Relaxed structures: P63/mcm Ti5Si3(0001) on P63/mmc Mg(0001)

3 cells of Ti5Si3(0001) on 16 of Mg(0001), with [10-10] along [11-20]; the film is strained by −2.5% and −2.5% in the plane and +1.2% along its normal. The learned potential PET-MAD placed the film on the substrate, for up to three pairs of terminations. DFT then relaxed up to 6 Å on each side of the interface, with the rest of the substrate held and the rest of the film rigid, and the same atoms of each slab alone.

The strained slab of P63/mcm Ti5Si3(0001) alone (45 Si and 75 Ti atoms), relaxed in r2SCAN+rVV10:
120
Lattice="12.567 0 0 -6.2835 10.8834 0 0 0 25.6" pbc="T T F"
Ti -0.867 3.624 6.998
Ti 3.324 3.619 6.998
Ti -2.96 7.247 6.998
Ti 5.417 7.251 6.998
Ti -0.867 10.88 6.998
Ti 3.324 10.876 6.998
Si 5.029 2.187 8.195
Si 9.998 2.187 8.192
Si 1.229 2.863 8.191
Si -1.255 5.815 8.195
Si 3.714 5.814 8.191
Si 7.513 6.491 8.191
Si -2.569 9.442 8.191
Si 5.028 9.442 8.195
Si 1.229 10.119 8.19
Ti -0.333 0.895 8.501
Ti 2.795 0.897 8.498
Ti 7.514 1.815 8.501
Ti 5.95 4.524 8.501
Ti 9.079 4.525 8.498
Ti 1.23 5.442 8.501
Ti -0.333 8.151 8.501
Ti 2.794 8.152 8.498
Ti -5.053 9.07 8.501
Ti -0.865 3.621 9.563
Ti 3.324 3.622 9.563
Ti -2.96 7.249 9.563
Ti 5.418 7.248 9.563
Ti -0.864 10.876 9.563
Ti 3.323 10.877 9.563
Si 7.513 0.767 10.924
Si 3.701 1.42 10.923
Si 11.321 1.422 10.923
Ti 1.228 1.8 10.903
Ti 5.947 2.719 10.903
Ti 9.074 2.72 10.899
Si 1.229 4.395 10.924
Si -2.583 5.048 10.924
Si 5.038 5.05 10.924
Ti 7.511 5.427 10.903
Ti -0.336 6.347 10.904
Ti 2.79 6.348 10.899
Si 7.513 8.022 10.924
Si -1.245 8.678 10.923
Si 3.701 8.676 10.923
Ti 1.228 9.056 10.903
Ti -3.493 9.975 10.899
Ti 5.947 9.975 10.903
Ti -0.865 3.622 12.185
Ti 3.324 3.619 12.184
Ti -2.96 7.247 12.184
Ti 5.419 7.25 12.185
Ti -0.865 10.878 12.185
Ti 3.324 10.875 12.184
Ti -0.315 0.889 13.479
Ti 2.777 0.883 13.48
Ti 7.51 1.835 13.478
Si 5.033 2.19 13.479
Si 9.992 2.189 13.476
Si 1.23 2.857 13.479
Ti 5.968 4.517 13.479
Ti 9.061 4.511 13.48
Ti 1.226 5.462 13.478
Si -1.251 5.818 13.479
Si 3.708 5.817 13.476
Si 7.513 6.485 13.479
Ti -0.315 8.145 13.479
Ti 2.777 8.139 13.48
Ti -5.057 9.09 13.478
Si -2.575 9.444 13.476
Si 5.033 9.446 13.479
Si 1.23 10.113 13.479
Ti -0.867 3.621 14.769
Ti 3.325 3.622 14.77
Ti -2.959 7.25 14.77
Ti 5.416 7.249 14.769
Ti -0.867 10.876 14.769
Ti 3.325 10.877 14.77
Ti 1.228 1.79 16.03
Ti 5.958 2.724 16.026
Ti 9.065 2.726 16.024
Ti 7.511 5.418 16.03
Ti -0.325 6.351 16.026
Ti 2.782 6.354 16.024
Ti 1.228 9.045 16.03
Ti -3.502 9.982 16.024
Ti 5.958 9.979 16.026
Si 7.512 0.756 16.058
Si 3.709 1.427 16.06
Si 11.312 1.427 16.065
Si 1.229 4.384 16.058
Si -2.574 5.055 16.06
Si 5.028 5.055 16.065
Si 7.512 8.012 16.058
Si -1.255 8.683 16.065
Si 3.709 8.683 16.06
Ti -0.864 3.625 17.467
Ti 3.321 3.619 17.469
Ti -2.962 7.247 17.469
Ti 5.42 7.253 17.467
Ti -0.864 10.881 17.467
Ti 3.321 10.874 17.469
Ti -0.296 0.875 18.482
Ti 2.749 0.876 18.48
Ti 7.51 1.87 18.476
Ti 5.988 4.503 18.482
Ti 9.033 4.504 18.48
Ti 1.226 5.497 18.476
Ti -0.296 8.131 18.482
Ti 2.749 8.132 18.48
Ti -5.057 9.125 18.476
Si 5.048 2.2 18.591
Si 9.975 2.2 18.581
Si 1.227 2.843 18.592
Si -1.236 5.827 18.591
Si 3.692 5.828 18.581
Si 7.51 6.471 18.592
Si -2.592 9.456 18.581
Si 5.048 9.455 18.591
Si 1.227 10.099 18.592
